Relaxed structures from a DFT study of XeF2 adsorbed on bare rutile SnO2(110)

They can include metastable forms and reference structures, such as a clean host or a free molecule. Learned potentials proposed many of the starting structures, and made any amorphous part.

A slab (F2O96Sn48Xe), relaxed in r2SCAN+rVV10 with the first 72 atoms held:
147
Lattice="11.7086 0 0 4.0184 10.9974 0 0 0 34" pbc="T T F"
O 7.163 0.916 5
O 9.784 2.749 5
O 12.405 4.582 5
O 3.318 6.415 5
O 5.939 8.248 5
O 8.56 10.081 5
Sn 5.852 0 6.164
Sn 8.473 1.833 6.164
Sn 11.095 3.666 6.164
Sn 13.716 5.498 6.164
Sn 4.628 7.331 6.164
Sn 7.25 9.164 6.164
O 9.682 0.104 6.285
O 4.644 1.728 6.286
O 12.303 1.937 6.285
O 7.265 3.561 6.286
O 3.216 3.77 6.285
O 9.886 5.394 6.286
O 5.837 5.603 6.285
O 12.507 7.226 6.286
O 8.458 7.436 6.285
O 3.42 9.059 6.286
O 11.079 9.269 6.285
O 6.041 10.892 6.286
Sn 11.706 0 6.57
Sn 2.619 1.833 6.57
Sn 5.24 3.666 6.57
Sn 7.861 5.498 6.57
Sn 10.482 7.331 6.57
Sn 13.104 9.164 6.57
O 7.163 0.916 7.616
O 9.784 2.749 7.616
O 12.405 4.582 7.616
O 3.318 6.415 7.616
O 5.939 8.248 7.616
O 8.56 10.08 7.616
O 11.706 0 8.556
O 2.619 1.833 8.556
O 5.24 3.666 8.556
O 7.861 5.499 8.556
O 10.482 7.332 8.556
O 13.103 9.165 8.556
Sn 7.163 0.916 9.634
Sn 9.784 2.749 9.634
Sn 12.405 4.582 9.634
Sn 3.317 6.415 9.634
Sn 5.939 8.248 9.634
Sn 8.56 10.081 9.634
O 9.226 0.756 9.745
O 5.099 1.077 9.744
O 11.848 2.589 9.745
O 7.72 2.91 9.744
O 2.76 4.421 9.745
O 10.341 4.743 9.744
O 5.381 6.254 9.745
O 12.962 6.576 9.744
O 8.002 8.087 9.745
O 3.875 8.409 9.744
O 10.623 9.92 9.745
O 6.496 10.242 9.744
Sn 1.308 0.916 9.898
Sn 3.929 2.749 9.898
Sn 6.551 4.582 9.898
Sn 9.172 6.415 9.898
Sn 11.793 8.248 9.898
Sn 14.414 10.081 9.898
O 11.706 0 11.166
O 2.619 1.833 11.166
O 5.24 3.666 11.166
O 7.861 5.498 11.166
O 10.482 7.331 11.166
O 13.104 9.164 11.166
O 7.172 0.929 11.721
O 9.778 2.753 11.731
O 12.389 4.579 11.718
O 3.317 6.42 11.714
O 5.938 8.25 11.718
O 8.557 10.083 11.715
Sn 5.854 0.004 12.972
Sn 8.48 1.84 13.02
Sn 11.083 3.66 13.012
Sn 13.713 5.499 12.968
Sn 4.626 7.334 12.985
Sn 7.248 9.167 12.985
O 9.643 0.16 13.145
O 4.682 1.674 13.142
O 12.264 1.992 13.143
O 3.174 3.828 13.128
O 5.794 5.662 13.132
O 12.545 7.172 13.142
O 8.418 7.496 13.135
O 3.457 9.004 13.144
O 11.039 9.326 13.128
O 6.08 10.838 13.142
Sn 2.618 1.835 13.249
O 7.3 3.51 13.155
Sn 5.236 3.668 13.247
O 9.921 5.343 13.158
Sn 7.857 5.502 13.242
Sn 10.482 7.337 13.242
Sn 11.705 0.002 13.252
Sn 13.101 9.167 13.252
O 7.155 0.895 14.321
O 12.42 4.586 14.31
O 3.319 6.411 14.323
O 5.94 8.247 14.328
O 8.563 10.078 14.324
O 9.789 2.746 14.377
O 2.622 1.837 15.268
O 5.211 3.69 15.264
O 7.833 5.535 15.259
O 10.474 7.367 15.262
O 13.095 9.162 15.272
O 4.022 10.988 15.27
Sn 7.158 0.909 16.3
Sn 12.416 4.582 16.282
Sn 3.323 6.416 16.306
Sn 5.932 8.257 16.309
Sn 8.555 10.084 16.306
Sn 9.774 2.756 16.414
O 7.72 2.851 16.5
O 10.399 4.72 16.531
O 9.168 0.797 16.585
O 5.133 1.021 16.59
O 11.827 2.66 16.581
O 2.727 4.483 16.61
O 5.351 6.316 16.622
O 13.004 6.522 16.591
O 7.958 8.143 16.618
O 3.909 8.355 16.597
O 10.574 9.968 16.623
O 6.533 10.19 16.6
Sn 1.302 0.928 16.713
Sn 3.929 2.75 16.719
Sn 6.55 4.572 16.698
Sn 9.172 6.421 16.66
Sn 11.792 8.245 16.727
Sn 14.403 10.089 16.718
O 11.7 0.01 17.882
O 2.621 1.832 17.888
O 5.248 3.665 17.886
O 7.915 5.442 17.865
O 10.485 7.285 17.885
O 13.108 9.151 17.893
F 9.679 2.863 18.548
Xe 10.085 4.484 19.895
F 10.517 5.85 21.201

A slab (F2O96Sn48Xe), relaxed in r2SCAN+rVV10 with the first 72 atoms held:
147
Lattice="11.7086 0 0 4.0184 10.9974 0 0 0 34" pbc="T T F"
O 7.163 0.916 5
O 9.784 2.749 5
O 12.405 4.582 5
O 3.318 6.415 5
O 5.939 8.248 5
O 8.56 10.081 5
Sn 5.852 0 6.164
Sn 8.473 1.833 6.164
Sn 11.095 3.666 6.164
Sn 13.716 5.498 6.164
Sn 4.628 7.331 6.164
Sn 7.25 9.164 6.164
O 9.682 0.104 6.285
O 4.644 1.728 6.286
O 12.303 1.937 6.285
O 7.265 3.561 6.286
O 3.216 3.77 6.285
O 9.886 5.394 6.286
O 5.837 5.603 6.285
O 12.507 7.226 6.286
O 8.458 7.436 6.285
O 3.42 9.059 6.286
O 11.079 9.269 6.285
O 6.041 10.892 6.286
Sn 11.706 0 6.57
Sn 2.619 1.833 6.57
Sn 5.24 3.666 6.57
Sn 7.861 5.498 6.57
Sn 10.482 7.331 6.57
Sn 13.104 9.164 6.57
O 7.163 0.916 7.616
O 9.784 2.749 7.616
O 12.405 4.582 7.616
O 3.318 6.415 7.616
O 5.939 8.248 7.616
O 8.56 10.08 7.616
O 11.706 0 8.556
O 2.619 1.833 8.556
O 5.24 3.666 8.556
O 7.861 5.499 8.556
O 10.482 7.332 8.556
O 13.103 9.165 8.556
Sn 7.163 0.916 9.634
Sn 9.784 2.749 9.634
Sn 12.405 4.582 9.634
Sn 3.317 6.415 9.634
Sn 5.939 8.248 9.634
Sn 8.56 10.081 9.634
O 9.226 0.756 9.745
O 5.099 1.077 9.744
O 11.848 2.589 9.745
O 7.72 2.91 9.744
O 2.76 4.421 9.745
O 10.341 4.743 9.744
O 5.381 6.254 9.745
O 12.962 6.576 9.744
O 8.002 8.087 9.745
O 3.875 8.409 9.744
O 10.623 9.92 9.745
O 6.496 10.242 9.744
Sn 1.308 0.916 9.898
Sn 3.929 2.749 9.898
Sn 6.551 4.582 9.898
Sn 9.172 6.415 9.898
Sn 11.793 8.248 9.898
Sn 14.414 10.081 9.898
O 11.706 0 11.166
O 2.619 1.833 11.166
O 5.24 3.666 11.166
O 7.861 5.498 11.166
O 10.482 7.331 11.166
O 13.104 9.164 11.166
O 7.164 0.91 11.731
O 9.775 2.736 11.718
O 12.409 4.581 11.714
O 3.318 6.414 11.718
O 5.939 8.246 11.715
O 8.574 10.086 11.721
Sn 5.861 0.004 13.02
Sn 8.463 1.825 13.011
Sn 11.093 3.664 12.968
Sn 2.008 5.497 12.985
Sn 4.63 7.33 12.984
Sn 7.253 9.166 12.972
O 4.682 1.674 13.145
O 12.264 1.993 13.142
O 7.302 3.507 13.143
O 3.175 3.826 13.143
O 9.925 5.336 13.128
O 5.798 5.66 13.143
O 12.547 7.168 13.132
O 8.419 7.491 13.142
O 3.461 9.003 13.136
O 6.08 10.836 13.128
O 9.646 0.156 13.158
Sn 7.863 5.497 13.249
Sn 10.483 7.327 13.247
Sn 13.105 9.16 13.242
O 11.043 9.32 13.155
Sn 4.02 10.996 13.242
Sn 2.62 1.83 13.252
Sn 5.241 3.664 13.252
O 9.792 2.763 14.309
O 12.401 4.586 14.323
O 3.316 6.418 14.328
O 5.937 8.253 14.324
O 8.537 10.081 14.32
O 7.161 0.923 14.377
O 2.613 1.826 15.272
O 5.232 3.675 15.27
O 7.866 5.501 15.268
O 10.495 7.297 15.264
O 13.128 9.126 15.26
O 4.046 10.978 15.262
Sn 9.787 2.761 16.282
Sn 12.408 4.588 16.306
Sn 3.323 6.407 16.309
Sn 5.939 8.243 16.306
Sn 8.55 10.081 16.3
Sn 7.165 0.907 16.413
O 9.224 0.819 16.531
O 10.567 9.942 16.499
O 5.117 1.009 16.585
O 11.81 2.648 16.59
O 7.779 2.868 16.581
O 2.721 4.474 16.596
O 10.387 4.692 16.611
O 5.345 6.307 16.599
O 13.009 6.527 16.623
O 7.961 8.14 16.59
O 3.912 8.349 16.618
O 6.523 10.179 16.624
Sn 1.304 0.918 16.727
Sn 3.933 2.737 16.717
Sn 6.559 4.573 16.712
Sn 9.172 6.416 16.719
Sn 11.782 8.252 16.699
Sn 14.419 10.081 16.66
O 11.663 0.02 17.885
O 2.607 1.843 17.893
O 5.247 3.657 17.882
O 7.86 5.502 17.888
O 10.483 7.341 17.886
O 13.068 9.236 17.866
F 7.233 0.78 18.548
Xe 8.902 0.621 19.887
F 10.341 0.574 21.186

A slab (F2O96Sn48Xe), relaxed in r2SCAN+rVV10 with the first 72 atoms held:
147
Lattice="11.7086 0 0 4.0184 10.9974 0 0 0 34" pbc="T T F"
O 7.163 0.916 5
O 9.784 2.749 5
O 12.405 4.582 5
O 3.318 6.415 5
O 5.939 8.248 5
O 8.56 10.081 5
Sn 5.852 0 6.164
Sn 8.473 1.833 6.164
Sn 11.095 3.666 6.164
Sn 13.716 5.498 6.164
Sn 4.628 7.331 6.164
Sn 7.25 9.164 6.164
O 9.682 0.104 6.285
O 4.644 1.728 6.286
O 12.303 1.937 6.285
O 7.265 3.561 6.286
O 3.216 3.77 6.285
O 9.886 5.394 6.286
O 5.837 5.603 6.285
O 12.507 7.226 6.286
O 8.458 7.436 6.285
O 3.42 9.059 6.286
O 11.079 9.269 6.285
O 6.041 10.892 6.286
Sn 11.706 0 6.57
Sn 2.619 1.833 6.57
Sn 5.24 3.666 6.57
Sn 7.861 5.498 6.57
Sn 10.482 7.331 6.57
Sn 13.104 9.164 6.57
O 7.163 0.916 7.616
O 9.784 2.749 7.616
O 12.405 4.582 7.616
O 3.318 6.415 7.616
O 5.939 8.248 7.616
O 8.56 10.08 7.616
O 11.706 0 8.556
O 2.619 1.833 8.556
O 5.24 3.666 8.556
O 7.861 5.499 8.556
O 10.482 7.332 8.556
O 13.103 9.165 8.556
Sn 7.163 0.916 9.634
Sn 9.784 2.749 9.634
Sn 12.405 4.582 9.634
Sn 3.317 6.415 9.634
Sn 5.939 8.248 9.634
Sn 8.56 10.081 9.634
O 9.226 0.756 9.745
O 5.099 1.077 9.744
O 11.848 2.589 9.745
O 7.72 2.91 9.744
O 2.76 4.421 9.745
O 10.341 4.743 9.744
O 5.381 6.254 9.745
O 12.962 6.576 9.744
O 8.002 8.087 9.745
O 3.875 8.409 9.744
O 10.623 9.92 9.745
O 6.496 10.242 9.744
Sn 1.308 0.916 9.898
Sn 3.929 2.749 9.898
Sn 6.551 4.582 9.898
Sn 9.172 6.415 9.898
Sn 11.793 8.248 9.898
Sn 14.414 10.081 9.898
O 11.706 0 11.166
O 2.619 1.833 11.166
O 5.24 3.666 11.166
O 7.861 5.498 11.166
O 10.482 7.331 11.166
O 13.104 9.164 11.166
O 7.172 0.929 11.721
O 9.778 2.753 11.731
O 12.389 4.579 11.718
O 3.317 6.42 11.714
O 5.937 8.251 11.718
O 8.557 10.083 11.715
Sn 5.854 0.004 12.972
Sn 8.48 1.84 13.02
Sn 11.083 3.66 13.012
Sn 13.712 5.499 12.968
Sn 4.626 7.334 12.985
Sn 7.248 9.168 12.985
O 9.643 0.16 13.145
O 4.681 1.674 13.142
O 12.264 1.992 13.143
O 3.174 3.828 13.128
O 5.794 5.662 13.132
O 12.545 7.173 13.142
O 8.418 7.496 13.135
O 3.457 9.004 13.144
O 11.039 9.326 13.128
O 6.08 10.838 13.143
Sn 2.618 1.835 13.249
O 7.3 3.51 13.156
Sn 5.236 3.669 13.247
O 9.921 5.344 13.158
Sn 7.857 5.502 13.242
Sn 10.482 7.337 13.242
Sn 11.705 0.002 13.252
Sn 13.101 9.167 13.252
O 7.155 0.896 14.321
O 12.42 4.586 14.31
O 3.319 6.411 14.323
O 5.94 8.247 14.328
O 8.563 10.078 14.325
O 9.789 2.746 14.377
O 2.622 1.838 15.268
O 5.211 3.691 15.264
O 7.833 5.536 15.26
O 10.473 7.368 15.262
O 13.094 9.163 15.272
O 4.021 10.988 15.27
Sn 7.158 0.909 16.3
Sn 12.416 4.583 16.283
Sn 3.323 6.417 16.306
Sn 5.932 8.257 16.309
Sn 8.555 10.084 16.306
Sn 9.774 2.756 16.414
O 7.72 2.851 16.499
O 10.399 4.721 16.532
O 9.167 0.798 16.586
O 5.133 1.022 16.59
O 11.827 2.66 16.582
O 2.727 4.484 16.611
O 5.351 6.317 16.623
O 13.004 6.522 16.591
O 7.958 8.144 16.618
O 3.909 8.356 16.597
O 10.573 9.969 16.624
O 6.532 10.191 16.599
Sn 1.302 0.929 16.713
Sn 3.929 2.751 16.719
Sn 6.55 4.572 16.698
Sn 9.172 6.422 16.661
Sn 11.792 8.245 16.727
Sn 14.403 10.089 16.718
O 11.699 0.01 17.882
O 2.621 1.832 17.888
O 5.248 3.665 17.886
O 7.914 5.443 17.865
O 10.485 7.286 17.885
O 13.108 9.151 17.893
F 9.678 2.864 18.549
Xe 10.08 4.485 19.896
F 10.508 5.852 21.203

A slab (F2O96Sn48Xe), relaxed in r2SCAN+rVV10 with the first 72 atoms held:
147
Lattice="11.7086 0 0 4.0184 10.9974 0 0 0 34" pbc="T T F"
O 7.163 0.916 5
O 9.784 2.749 5
O 12.405 4.582 5
O 3.318 6.415 5
O 5.939 8.248 5
O 8.56 10.081 5
Sn 5.852 0 6.164
Sn 8.473 1.833 6.164
Sn 11.095 3.666 6.164
Sn 13.716 5.498 6.164
Sn 4.628 7.331 6.164
Sn 7.25 9.164 6.164
O 9.682 0.104 6.285
O 4.644 1.728 6.286
O 12.303 1.937 6.285
O 7.265 3.561 6.286
O 3.216 3.77 6.285
O 9.886 5.394 6.286
O 5.837 5.603 6.285
O 12.507 7.226 6.286
O 8.458 7.436 6.285
O 3.42 9.059 6.286
O 11.079 9.269 6.285
O 6.041 10.892 6.286
Sn 11.706 0 6.57
Sn 2.619 1.833 6.57
Sn 5.24 3.666 6.57
Sn 7.861 5.498 6.57
Sn 10.482 7.331 6.57
Sn 13.104 9.164 6.57
O 7.163 0.916 7.616
O 9.784 2.749 7.616
O 12.405 4.582 7.616
O 3.318 6.415 7.616
O 5.939 8.248 7.616
O 8.56 10.08 7.616
O 11.706 0 8.556
O 2.619 1.833 8.556
O 5.24 3.666 8.556
O 7.861 5.499 8.556
O 10.482 7.332 8.556
O 13.103 9.165 8.556
Sn 7.163 0.916 9.634
Sn 9.784 2.749 9.634
Sn 12.405 4.582 9.634
Sn 3.317 6.415 9.634
Sn 5.939 8.248 9.634
Sn 8.56 10.081 9.634
O 9.226 0.756 9.745
O 5.099 1.077 9.744
O 11.848 2.589 9.745
O 7.72 2.91 9.744
O 2.76 4.421 9.745
O 10.341 4.743 9.744
O 5.381 6.254 9.745
O 12.962 6.576 9.744
O 8.002 8.087 9.745
O 3.875 8.409 9.744
O 10.623 9.92 9.745
O 6.496 10.242 9.744
Sn 1.308 0.916 9.898
Sn 3.929 2.749 9.898
Sn 6.551 4.582 9.898
Sn 9.172 6.415 9.898
Sn 11.793 8.248 9.898
Sn 14.414 10.081 9.898
O 11.706 0 11.166
O 2.619 1.833 11.166
O 5.24 3.666 11.166
O 7.861 5.498 11.166
O 10.482 7.331 11.166
O 13.104 9.164 11.166
O 7.177 0.944 11.724
O 9.775 2.761 11.744
O 12.374 4.578 11.724
O 3.323 6.411 11.714
O 5.943 8.242 11.719
O 8.562 10.074 11.714
Sn 5.858 0.006 12.966
Sn 8.489 1.844 13.048
Sn 11.078 3.655 13.048
Sn 13.708 5.495 12.966
Sn 4.624 7.333 12.985
Sn 7.249 9.168 12.985
O 9.646 0.156 13.147
O 4.679 1.671 13.128
O 12.266 1.989 13.147
O 3.171 3.825 13.115
O 12.548 7.174 13.128
O 3.459 9.001 13.135
O 11.043 9.329 13.115
O 6.082 10.835 13.135
O 7.297 3.519 13.182
Sn 5.228 3.663 13.226
O 9.914 5.349 13.182
Sn 7.859 5.502 13.244
O 5.801 5.661 13.155
Sn 10.489 7.342 13.226
O 8.416 7.49 13.154
Sn 11.706 0.001 13.253
Sn 2.616 1.833 13.252
Sn 13.104 9.167 13.252
O 7.141 0.896 14.316
O 12.431 4.595 14.316
O 3.32 6.408 14.323
O 5.94 8.246 14.326
O 8.566 10.076 14.323
O 9.786 2.747 14.411
O 5.166 3.681 15.238
O 10.494 7.406 15.238
O 2.636 1.822 15.27
O 7.827 5.547 15.303
O 13.107 9.144 15.27
O 4.039 10.964 15.266
Sn 7.155 0.916 16.298
Sn 12.408 4.589 16.298
Sn 3.318 6.416 16.307
Sn 5.927 8.264 16.305
Sn 8.559 10.081 16.307
O 9.15 0.778 16.521
O 11.853 2.668 16.521
Sn 9.781 2.753 16.5
O 7.692 2.866 16.451
O 10.392 4.754 16.451
O 5.131 1.024 16.594
O 2.729 4.487 16.617
Sn 6.5 4.535 16.593
O 5.364 6.308 16.612
Sn 9.233 6.446 16.593
O 13.001 6.527 16.594
O 7.958 8.122 16.613
O 3.912 8.346 16.609
O 10.573 9.971 16.617
O 6.543 10.185 16.609
Sn 1.296 0.937 16.714
Sn 3.912 2.741 16.733
Sn 11.806 8.261 16.734
Sn 14.399 10.099 16.714
O 11.704 0.004 17.872
O 2.622 1.816 17.898
O 5.256 3.684 17.869
O 7.88 5.472 17.855
O 10.46 7.322 17.869
O 13.118 9.156 17.898
F 9.685 2.89 18.427
Xe 8.1 5.157 19.944
F 8.269 4.913 21.907
